Relaxed structures from a DFT study of interstitial H at the I1 stacking fault on (0001) in AlN (P63mc)

They can include metastable forms and reference structures, such as a clean host or a free molecule. Learned potentials proposed many of the starting structures, and made any amorphous part.

A guest at one site (Al132HN132, charge +1), relaxed in r2SCAN:
265
Lattice="9.3213 -5.3817 0 0 10.7633 0 -1.5536 0.8969 27.4203" pbc="T T T"
H 2.495 2.147 1.522
N 1.64 2.641 1.826
N 4.67 -2.679 1.867
N 7.793 -2.698 1.863
N 3.09 0.017 1.872
N 6.214 0 1.869
N 4.638 2.697 1.872
N 7.762 2.678 1.867
N 0.019 5.364 1.863
N 3.113 5.41 1.869
N 6.209 5.38 1.87
N 1.552 8.078 1.87
N -0.022 10.745 1.869
Al 3.113 -1.798 2.465
Al 6.223 -1.791 2.464
Al 1.505 0.771 2.539
Al 4.668 0.893 2.478
Al 7.77 0.888 2.464
Al -0.018 3.599 2.465
Al 6.221 3.585 2.465
Al 3.192 3.693 2.539
Al 1.556 6.293 2.471
Al 4.673 6.301 2.469
Al 7.757 6.27 2.471
Al -0.013 8.948 2.469
N 0.027 3.573 4.337
N 3.112 -1.793 4.36
N 6.227 -1.797 4.358
N 1.55 0.887 4.388
N 4.663 0.896 4.367
N 7.777 0.888 4.358
N 3.114 3.596 4.388
N 6.216 3.583 4.36
N 1.559 6.279 4.363
N 4.664 6.28 4.363
N 7.771 6.274 4.363
N 0.001 8.966 4.363
Al 4.669 -2.689 4.966
Al 7.776 -2.698 4.963
Al 3.119 -0.008 4.981
Al 6.222 -0.004 4.966
Al 1.564 2.685 4.986
Al 4.674 2.685 4.981
Al 7.771 2.683 4.966
Al 0.01 5.379 4.963
Al 3.112 5.399 4.988
Al 6.215 5.378 4.968
Al 1.557 8.074 4.968
Al -0.013 10.751 4.988
N 4.666 -2.691 6.857
N 7.777 -2.692 6.853
N 3.111 -0.002 6.865
N 6.219 -0.002 6.856
N 1.559 2.688 6.865
N 4.665 2.689 6.865
N 7.771 2.687 6.857
N 0.006 5.374 6.853
N 3.111 5.383 6.869
N 6.218 5.379 6.859
N 1.557 8.071 6.859
N 0.001 10.759 6.869
Al 7.769 -4.485 7.465
Al 6.22 -1.795 7.46
Al 1.557 0.892 7.47
Al 4.667 0.894 7.467
Al 7.772 0.893 7.46
Al 0.004 3.586 7.468
Al 3.113 3.587 7.47
Al 6.22 3.586 7.465
Al 1.555 6.278 7.465
Al 4.667 6.28 7.466
Al 0.003 8.964 7.466
Al 3.112 8.965 7.465
N 7.77 -4.485 9.355
N 3.11 -1.796 9.355
N 6.218 -1.796 9.352
N 1.556 0.895 9.357
N 4.664 0.895 9.356
N 7.772 0.895 9.352
N 0.003 3.586 9.356
N 3.11 3.586 9.357
N 6.218 3.587 9.355
N 1.555 6.277 9.355
N 4.664 6.278 9.356
N 0.003 8.967 9.356
Al 4.665 -2.692 9.956
Al 7.77 -2.692 9.957
Al 0.002 -0.002 9.956
Al 3.11 -0.002 9.956
Al 6.218 -0.002 9.955
Al 1.556 2.689 9.958
Al 4.664 2.689 9.956
Al 7.771 2.688 9.956
Al 0.002 5.38 9.957
Al 3.11 5.381 9.956
Al 6.217 5.38 9.956
Al 1.556 8.071 9.956
N 4.663 -2.691 11.848
N 7.769 -2.691 11.849
N 0.001 -0.001 11.849
N 3.109 -0.001 11.849
N 6.216 -0.001 11.848
N 1.555 2.69 11.85
N 4.662 2.69 11.849
N 7.769 2.689 11.848
N 0.001 5.381 11.849
N 3.109 5.382 11.849
N 6.216 5.381 11.849
N 1.555 8.072 11.849
Al 7.769 -4.485 12.446
Al 3.109 -1.795 12.445
Al 6.216 -1.794 12.446
Al 1.555 0.896 12.445
Al 4.662 0.896 12.445
Al 7.769 0.896 12.446
Al 0.001 3.587 12.446
Al 3.109 3.588 12.445
Al 6.216 3.587 12.445
Al 1.555 6.278 12.446
Al 4.662 6.278 12.445
Al 0.001 8.969 12.445
N 7.768 -4.484 14.353
N 3.107 -1.794 14.353
N 6.214 -1.794 14.353
N 1.553 0.897 14.353
N 4.661 0.897 14.353
N 7.768 0.897 14.353
N 0 3.588 14.353
N 3.107 3.588 14.353
N 6.214 3.588 14.353
N 1.553 6.279 14.353
N 4.661 6.279 14.353
N 0 8.97 14.353
Al 6.214 -3.587 14.957
Al 1.553 -0.897 14.957
Al 4.66 -0.897 14.957
Al 7.768 -0.897 14.958
Al 0 1.794 14.957
Al 3.107 1.794 14.957
Al 6.214 1.794 14.957
Al 1.553 4.485 14.957
Al 4.66 4.485 14.957
Al 7.768 4.485 14.957
Al 0 7.176 14.957
Al 3.107 7.176 14.957
N 6.213 -3.587 16.855
N 1.552 -0.896 16.854
N 4.659 -0.896 16.854
N 7.766 -0.896 16.855
N -0.001 1.795 16.855
N 3.105 1.795 16.854
N 6.213 1.795 16.854
N 1.552 4.486 16.855
N 4.659 4.486 16.854
N 7.766 4.486 16.854
N -0.002 7.176 16.855
N 3.105 7.176 16.854
Al 7.766 -4.483 17.442
Al 3.105 -1.793 17.441
Al 6.213 -1.793 17.442
Al 1.552 0.898 17.442
Al 4.659 0.898 17.441
Al 7.766 0.898 17.442
Al -0.002 3.589 17.443
Al 3.105 3.589 17.442
Al 6.212 3.589 17.441
Al 1.552 6.279 17.442
Al 4.659 6.28 17.441
Al -0.002 8.971 17.441
N 7.766 -4.483 19.343
N 3.104 -1.792 19.341
N 6.212 -1.792 19.344
N 1.55 0.899 19.343
N 4.657 0.899 19.341
N 7.765 0.899 19.344
N -0.003 3.59 19.345
N 3.104 3.59 19.343
N 6.211 3.59 19.341
N 1.551 6.28 19.343
N 4.658 6.28 19.341
N -0.003 8.971 19.341
Al 6.211 -3.586 19.925
Al 1.55 -0.895 19.926
Al 4.657 -0.894 19.925
Al 7.765 -0.895 19.928
Al -0.003 1.796 19.928
Al 3.104 1.796 19.926
Al 6.21 1.796 19.925
Al 1.55 4.487 19.928
Al 4.658 4.487 19.926
Al 7.765 4.486 19.925
Al -0.003 7.178 19.925
Al 3.105 7.178 19.925
N 1.549 -0.895 21.828
N 4.655 -0.893 21.828
N 7.763 -0.894 21.834
N -0.004 1.797 21.834
N 3.103 1.796 21.829
N 6.209 1.797 21.828
N 1.549 4.487 21.834
N 4.657 4.488 21.828
N 7.763 4.486 21.828
N -0.004 7.18 21.828
N 3.104 7.179 21.828
N 6.209 7.177 21.828
Al 3.103 -1.791 22.41
Al 6.206 -1.793 22.406
Al 1.552 0.898 22.409
Al 4.656 0.9 22.41
Al 7.763 0.904 22.406
Al -0.005 3.591 22.412
Al 3.105 3.589 22.409
Al 6.21 3.591 22.41
Al 1.55 6.285 22.407
Al 4.656 6.281 22.409
Al 7.761 6.279 22.407
Al -0.004 8.973 22.409
N 3.101 -1.791 24.315
N 6.203 -1.793 24.31
N 1.551 0.898 24.315
N 4.655 0.9 24.316
N 7.761 0.907 24.31
N -0.008 3.592 24.33
N 3.105 3.59 24.315
N 6.209 3.591 24.315
N 1.55 6.286 24.312
N 4.655 6.281 24.315
N 7.759 6.279 24.312
N -0.005 8.974 24.315
Al 4.652 -0.893 24.895
Al 7.746 -0.884 24.869
Al -0.007 1.784 24.878
Al 3.103 1.797 24.896
Al 6.207 1.8 24.895
Al 1.559 4.496 24.878
Al 4.658 4.489 24.895
Al 7.762 4.485 24.895
Al -0.004 7.182 24.893
Al 3.104 7.181 24.895
Al 6.207 7.177 24.893
Al 1.549 9.867 24.895
N 6.21 -3.586 26.8
N 4.654 -0.893 26.801
N 7.739 -0.88 26.783
N -0.01 1.796 26.792
N 3.098 1.799 26.806
N 6.208 1.798 26.801
N 1.547 4.493 26.792
N 4.656 4.489 26.803
N 7.763 4.486 26.801
N -0.004 7.179 26.8
N 3.104 7.179 26.801
N 1.548 9.868 26.803
Al -0.035 3.608 27.223
Al 3.104 -1.79 27.384
Al 6.199 -1.795 27.377
Al 1.548 0.893 27.376
Al 4.656 0.9 27.386
Al 7.762 0.911 27.377
Al 3.108 3.595 27.376
Al 6.209 3.589 27.384
Al 1.551 6.29 27.381
Al 4.655 6.282 27.386
Al 7.757 6.275 27.381
Al -0.005 8.973 27.386

A guest at one site (Al132HN132, charge +1), relaxed in r2SCAN:
265
Lattice="9.3213 -5.3817 0 0 10.7633 0 -1.5536 0.8969 27.4203" pbc="T T T"
H 3.107 3.587 0.449
N 1.566 2.699 1.85
N 4.647 2.699 1.849
N 3.107 5.367 1.85
N 7.769 -2.69 1.868
N 0.001 0.002 1.868
N 3.107 0 1.868
N 6.212 0.002 1.868
N 7.765 2.692 1.868
N -0.001 5.382 1.868
N 6.214 5.382 1.868
N 1.553 8.071 1.868
N 4.66 8.071 1.868
Al 7.768 -4.484 2.473
Al 6.214 -1.794 2.474
Al 1.555 0.893 2.473
Al 4.658 0.893 2.473
Al 7.766 0.898 2.473
Al -0.004 3.592 2.473
Al 3.107 3.588 2.54
Al 6.217 3.592 2.473
Al 1.548 6.279 2.473
Al 4.665 6.279 2.473
Al -0.001 8.97 2.474
Al 3.107 8.968 2.473
N 3.107 -1.792 4.364
N 6.214 -1.794 4.364
N 1.553 0.901 4.363
N 4.66 0.901 4.363
N 7.768 0.897 4.364
N 0.003 3.586 4.363
N 3.107 3.588 4.394
N 6.21 3.586 4.363
N 1.556 6.276 4.363
N 4.657 6.276 4.363
N 7.766 6.278 4.364
N -0.001 8.97 4.364
Al 4.66 -2.69 4.968
Al 7.767 -2.691 4.968
Al -0.001 0 4.968
Al 3.107 0.001 4.969
Al 6.214 0 4.968
Al 1.546 2.687 4.984
Al 4.667 2.687 4.984
Al 7.768 2.691 4.968
Al 0 5.382 4.969
Al 3.107 5.39 4.984
Al 6.213 5.382 4.969
Al 1.553 8.074 4.968
N 4.66 -2.691 6.859
N 7.768 -2.69 6.859
N 0 0.001 6.859
N 3.107 0.001 6.86
N 6.213 0.001 6.859
N 1.552 2.69 6.868
N 4.661 2.69 6.868
N 7.767 2.692 6.859
N 0 5.382 6.86
N 3.107 5.383 6.868
N 6.213 5.382 6.86
N 1.553 8.072 6.859
Al 7.768 -4.484 7.461
Al 3.107 -1.794 7.461
Al 6.214 -1.794 7.461
Al 1.553 0.895 7.466
Al 4.66 0.895 7.466
Al 7.767 0.897 7.461
Al -0.002 3.589 7.466
Al 3.107 3.588 7.468
Al 6.216 3.589 7.466
Al 1.551 6.28 7.466
Al 4.662 6.28 7.466
Al -0.001 8.97 7.461
N 7.767 -4.484 9.355
N 3.107 -1.794 9.355
N 6.214 -1.794 9.354
N 1.553 0.896 9.357
N 4.66 0.896 9.357
N 7.767 0.897 9.355
N -0.001 3.588 9.357
N 3.107 3.588 9.359
N 6.214 3.588 9.357
N 1.552 6.279 9.357
N 4.661 6.279 9.357
N -0.001 8.97 9.354
Al 4.66 -2.69 9.954
Al 7.767 -2.691 9.954
Al -0.001 0 9.954
Al 3.107 0 9.955
Al 6.214 0 9.954
Al 1.553 2.691 9.955
Al 4.661 2.691 9.955
Al 7.768 2.691 9.954
Al -0.001 5.382 9.954
Al 3.107 5.383 9.955
Al 6.214 5.382 9.955
Al 1.553 8.073 9.954
N 4.66 -2.69 11.849
N 7.767 -2.691 11.849
N -0.001 0 11.849
N 3.107 0 11.85
N 6.214 0 11.849
N 1.553 2.691 11.85
N 4.66 2.691 11.85
N 7.767 2.691 11.849
N -0.001 5.382 11.85
N 3.107 5.382 11.85
N 6.214 5.382 11.85
N 1.553 8.073 11.849
Al 7.767 -4.484 12.443
Al 3.107 -1.794 12.443
Al 6.214 -1.794 12.443
Al 1.553 0.897 12.443
Al 4.66 0.897 12.443
Al 7.767 0.897 12.443
Al -0.001 3.588 12.443
Al 3.106 3.588 12.443
Al 6.214 3.588 12.443
Al 1.553 6.279 12.443
Al 4.66 6.279 12.443
Al -0.001 8.97 12.443
N 7.767 -4.484 14.354
N 3.107 -1.794 14.354
N 6.214 -1.794 14.354
N 1.553 0.897 14.354
N 4.66 0.897 14.354
N 7.767 0.897 14.354
N 0 3.588 14.354
N 3.106 3.588 14.354
N 6.214 3.588 14.354
N 1.553 6.279 14.354
N 4.66 6.279 14.354
N 0 8.97 14.354
Al 6.214 -3.588 14.955
Al 1.553 -0.897 14.955
Al 4.66 -0.897 14.955
Al 7.768 -0.897 14.955
Al 0 1.795 14.955
Al 3.106 1.794 14.955
Al 6.214 1.794 14.955
Al 1.553 4.485 14.956
Al 4.66 4.485 14.955
Al 7.767 4.485 14.955
Al 0 7.176 14.955
Al 3.106 7.175 14.955
N 6.213 -3.588 16.855
N 1.553 -0.896 16.855
N 4.66 -0.897 16.855
N 7.768 -0.897 16.856
N 0 1.795 16.856
N 3.106 1.795 16.856
N 6.214 1.794 16.855
N 1.553 4.485 16.856
N 4.659 4.485 16.856
N 7.767 4.485 16.855
N 0 7.175 16.856
N 3.106 7.175 16.856
Al 7.768 -4.484 17.439
Al 3.107 -1.794 17.439
Al 6.214 -1.793 17.439
Al 1.553 0.898 17.44
Al 4.66 0.897 17.439
Al 7.768 0.897 17.44
Al 0 3.588 17.441
Al 3.106 3.588 17.441
Al 6.213 3.588 17.439
Al 1.553 6.278 17.441
Al 4.66 6.279 17.44
Al -0.001 8.969 17.439
N 7.768 -4.484 19.342
N 6.215 -1.793 19.342
N 1.553 0.898 19.344
N 4.659 0.898 19.342
N 7.768 0.897 19.344
N 0.001 3.589 19.346
N 3.105 3.589 19.346
N 6.213 3.589 19.342
N 1.553 6.277 19.346
N 4.659 6.278 19.344
N 0 8.969 19.342
N 3.107 8.969 19.342
Al 6.214 -3.587 19.921
Al 1.553 -0.897 19.921
Al 4.66 -0.897 19.921
Al 7.767 -0.897 19.925
Al -0.001 1.794 19.925
Al 3.107 1.794 19.925
Al 6.214 1.794 19.921
Al 1.553 4.485 19.929
Al 4.66 4.485 19.925
Al 7.767 4.485 19.921
Al 0 7.176 19.925
Al 3.106 7.176 19.925
N 6.213 -3.588 21.825
N 1.553 -0.896 21.825
N 4.66 -0.897 21.824
N 7.768 -0.898 21.832
N -0.001 1.796 21.832
N 3.107 1.796 21.832
N 6.214 1.794 21.825
N 1.553 4.485 21.845
N 4.659 4.484 21.832
N 7.767 4.485 21.824
N 0.001 7.176 21.832
N 3.105 7.176 21.832
Al 3.106 -1.79 22.404
Al 6.211 -1.795 22.404
Al 1.553 0.895 22.406
Al 4.663 0.896 22.404
Al 7.765 0.898 22.406
Al -0.005 3.586 22.409
Al 3.111 3.586 22.409
Al 6.216 3.586 22.404
Al 1.553 6.284 22.409
Al 4.662 6.28 22.406
Al 7.764 6.277 22.404
Al 0 8.973 22.404
N 3.106 -1.791 24.308
N 6.212 -1.795 24.308
N 1.553 0.895 24.311
N 4.663 0.897 24.308
N 7.766 0.898 24.311
N 0.002 3.59 24.335
N 3.104 3.589 24.335
N 6.216 3.586 24.308
N 1.553 6.276 24.335
N 4.662 6.28 24.311
N 7.765 6.278 24.308
N 0 8.972 24.308
Al 1.553 4.485 24.838
Al 6.215 -3.587 24.895
Al 4.66 -0.897 24.89
Al 7.753 -0.891 24.887
Al -0.003 1.779 24.887
Al 3.109 1.779 24.887
Al 6.212 1.795 24.895
Al 4.674 4.49 24.887
Al 7.767 4.485 24.89
Al -0.012 7.185 24.887
Al 3.118 7.185 24.887
Al 1.553 9.865 24.895
N 6.215 -3.587 26.798
N 4.66 -0.897 26.793
N 7.746 -0.892 26.79
N -0.007 1.773 26.791
N 3.113 1.773 26.79
N 6.212 1.795 26.798
N 1.553 4.485 26.845
N 4.682 4.49 26.79
N 7.767 4.485 26.793
N -0.015 7.192 26.791
N 3.122 7.192 26.791
N 1.553 9.865 26.798
Al 3.113 -1.775 27.394
Al 6.195 -1.797 27.394
Al 1.553 0.888 27.396
Al 4.673 0.882 27.394
Al 7.76 0.902 27.396
Al -0.119 3.52 27.382
Al 3.225 3.52 27.382
Al 6.233 3.585 27.394
Al 4.668 6.283 27.396
Al 7.755 6.264 27.394
Al 1.553 6.415 27.382
Al -0.007 8.988 27.394

A guest at one site (Al132HN132, charge +1), relaxed in r2SCAN:
265
Lattice="9.3213 -5.3817 0 0 10.7633 0 -1.5536 0.8969 27.4203" pbc="T T T"
H 1.557 3.777 1.526
N 1.557 2.79 1.832
N 7.745 -2.701 1.874
N 0.01 0.025 1.868
N 3.105 0.025 1.868
N 6.222 -0.004 1.876
N 4.692 2.681 1.874
N 7.786 2.692 1.872
N 0.01 5.358 1.878
N 3.105 5.358 1.878
N 6.214 5.377 1.876
N 1.557 8.072 1.875
N 4.65 8.074 1.872
Al 3.104 -1.788 2.469
Al 6.193 -1.795 2.474
Al 1.557 0.875 2.47
Al 4.678 0.891 2.476
Al 7.771 0.904 2.471
Al -0.129 3.608 2.544
Al 3.244 3.608 2.544
Al 6.243 3.587 2.474
Al 1.557 6.286 2.483
Al 4.665 6.285 2.471
Al 7.758 6.273 2.476
Al 0.01 8.975 2.469
N 1.557 0.927 4.342
N 7.769 -4.48 4.368
N 3.107 -1.782 4.363
N 6.216 -1.792 4.368
N 4.668 0.901 4.368
N 7.775 0.9 4.366
N -0.006 3.589 4.393
N 3.121 3.589 4.393
N 6.22 3.59 4.368
N 1.557 6.281 4.373
N 4.661 6.282 4.366
N 0.007 8.982 4.363
Al 4.659 -2.685 4.971
Al 7.754 -2.696 4.993
Al 0.001 0.01 4.968
Al 3.113 0.01 4.968
Al 6.221 0.002 4.973
Al 1.557 2.702 4.991
Al 4.682 2.686 4.993
Al 7.777 2.697 4.971
Al 0.002 5.396 4.987
Al 3.112 5.396 4.987
Al 6.215 5.384 4.973
Al 1.557 8.081 4.971
N 4.662 -2.686 6.862
N 7.769 -2.688 6.874
N 0.007 0.008 6.858
N 3.107 0.008 6.858
N 6.218 0.004 6.864
N 1.557 2.696 6.87
N 4.667 2.694 6.874
N 7.774 2.696 6.862
N 0.004 5.386 6.871
N 3.111 5.386 6.871
N 6.218 5.385 6.864
N 1.557 8.077 6.862
Al 7.772 -4.483 7.471
Al 3.109 -1.788 7.466
Al 6.214 -1.789 7.472
Al 1.557 0.901 7.474
Al 4.664 0.898 7.471
Al 7.77 0.903 7.471
Al 0.001 3.593 7.475
Al 3.113 3.593 7.475
Al 6.222 3.593 7.472
Al 1.557 6.285 7.473
Al 4.666 6.284 7.471
Al 0.005 8.975 7.466
N 7.772 -4.483 9.36
N 3.111 -1.79 9.357
N 6.217 -1.791 9.361
N 1.557 0.9 9.361
N 4.664 0.899 9.36
N 7.771 0.901 9.361
N 0.004 3.591 9.363
N 3.111 3.591 9.363
N 6.219 3.591 9.361
N 1.557 6.283 9.362
N 4.665 6.282 9.361
N 0.004 8.974 9.357
Al 4.663 -2.687 9.961
Al 7.771 -2.689 9.961
Al 0.004 0.002 9.962
Al 3.111 0.002 9.962
Al 6.218 0.003 9.962
Al 1.557 2.694 9.963
Al 4.665 2.693 9.961
Al 7.773 2.694 9.961
Al 0.003 5.385 9.962
Al 3.111 5.385 9.962
Al 6.218 5.385 9.962
Al 1.557 8.077 9.96
N 4.664 -2.689 11.854
N 7.771 -2.69 11.854
N 0.004 0.001 11.855
N 3.111 0.001 11.854
N 6.218 0.002 11.854
N 1.557 2.692 11.855
N 4.665 2.692 11.854
N 7.772 2.693 11.854
N 0.004 5.383 11.854
N 3.111 5.383 11.854
N 6.218 5.383 11.854
N 1.557 8.075 11.853
Al 7.771 -4.483 12.451
Al 3.111 -1.792 12.451
Al 6.218 -1.793 12.451
Al 1.557 0.898 12.452
Al 4.664 0.898 12.451
Al 7.772 0.898 12.451
Al 0.003 3.589 12.451
Al 3.111 3.589 12.451
Al 6.218 3.589 12.451
Al 1.557 6.28 12.451
Al 4.664 6.28 12.451
Al 0.004 8.971 12.451
N 7.772 -4.485 14.359
N 3.111 -1.794 14.359
N 6.218 -1.794 14.358
N 1.557 0.897 14.359
N 4.664 0.897 14.359
N 7.772 0.897 14.358
N 0.004 3.588 14.359
N 3.111 3.588 14.358
N 6.218 3.588 14.358
N 1.557 6.278 14.358
N 4.665 6.279 14.359
N 0.004 8.969 14.359
Al 6.218 -3.588 14.963
Al 1.557 -0.897 14.963
Al 4.664 -0.897 14.962
Al 7.772 -0.897 14.963
Al 0.004 1.794 14.963
Al 3.111 1.794 14.963
Al 6.218 1.793 14.962
Al 1.557 4.484 14.963
Al 4.664 4.484 14.962
Al 7.772 4.484 14.962
Al 0.004 7.175 14.963
Al 3.111 7.175 14.962
N 6.218 -3.589 16.86
N 1.557 -0.899 16.86
N 4.665 -0.899 16.86
N 7.772 -0.899 16.86
N 0.004 1.792 16.861
N 3.111 1.792 16.86
N 6.218 1.792 16.86
N 1.557 4.483 16.86
N 4.664 4.483 16.86
N 7.772 4.483 16.86
N 0.004 7.173 16.86
N 3.111 7.173 16.86
Al 7.772 -4.487 17.448
Al 3.111 -1.796 17.447
Al 6.218 -1.796 17.448
Al 1.557 0.895 17.448
Al 4.665 0.895 17.447
Al 7.772 0.895 17.448
Al 0.004 3.586 17.449
Al 3.111 3.586 17.448
Al 6.218 3.586 17.447
Al 1.557 6.276 17.448
Al 4.664 6.277 17.447
Al 0.004 8.967 17.447
N 6.218 -1.797 19.349
N 1.557 0.893 19.349
N 4.665 0.893 19.347
N 7.772 0.893 19.349
N 3.11 3.585 19.349
N 6.218 3.584 19.347
N 1.557 6.274 19.349
N 4.664 6.275 19.347
N 7.772 6.275 19.349
N 0.004 8.965 19.347
N 3.111 8.966 19.347
N 0.004 3.584 19.35
Al 4.664 -0.9 19.931
Al 7.772 -0.901 19.934
Al 0.004 1.79 19.934
Al 3.112 1.79 19.931
Al 6.218 1.79 19.931
Al 1.557 4.481 19.934
Al 4.665 4.481 19.931
Al 7.772 4.48 19.931
Al 0.004 7.172 19.932
Al 3.111 7.172 19.931
Al 6.217 7.172 19.931
Al 1.557 9.862 19.931
N 4.664 -0.902 21.833
N 7.772 -0.902 21.84
N 0.004 1.789 21.84
N 3.112 1.788 21.833
N 6.218 1.789 21.834
N 1.557 4.479 21.84
N 4.665 4.48 21.833
N 7.772 4.478 21.833
N 0.004 7.171 21.835
N 3.111 7.17 21.834
N 6.217 7.17 21.833
N 1.557 9.86 21.833
Al 6.215 -1.8 22.413
Al 1.561 0.889 22.411
Al 4.665 0.891 22.415
Al 7.771 0.894 22.414
Al 0.004 3.582 22.418
Al 3.114 3.581 22.413
Al 6.218 3.582 22.415
Al 1.558 6.276 22.414
Al 4.664 6.273 22.415
Al 7.768 6.271 22.411
Al 0.004 8.964 22.416
Al 3.111 8.964 22.415
N 6.214 -1.802 24.318
N 1.563 0.886 24.316
N 4.665 0.89 24.32
N 7.771 0.894 24.321
N 0.004 3.579 24.336
N 3.115 3.58 24.318
N 6.218 3.581 24.32
N 1.558 6.276 24.321
N 4.664 6.272 24.32
N 7.766 6.268 24.316
N 0.004 8.963 24.322
N 3.111 8.962 24.32
Al 4.662 -0.903 24.901
Al 7.76 -0.898 24.884
Al 0.004 1.768 24.874
Al 3.114 1.787 24.898
Al 6.216 1.789 24.9
Al 1.569 4.483 24.884
Al 4.667 4.479 24.901
Al 7.77 4.475 24.9
Al 0.004 7.17 24.902
Al 3.113 7.171 24.9
Al 6.215 7.168 24.898
Al 1.559 9.857 24.9
N 4.663 -0.902 26.807
N 7.768 -0.907 26.798
N 0.004 1.76 26.789
N 3.112 1.788 26.806
N 6.217 1.788 26.808
N 1.561 4.475 26.798
N 4.666 4.479 26.807
N 7.772 4.477 26.807
N 0.004 7.165 26.812
N 3.112 7.169 26.808
N 6.217 7.17 26.806
N 1.557 9.858 26.807
Al 0.004 3.547 27.228
Al 6.21 -1.802 27.387
Al 1.566 0.884 27.382
Al 4.664 0.89 27.392
Al 7.765 0.894 27.381
Al 3.119 3.579 27.387
Al 6.219 3.582 27.39
Al 1.564 6.275 27.381
Al 4.665 6.272 27.392
Al 7.763 6.266 27.382
Al 0.004 8.963 27.392
Al 3.11 8.964 27.39
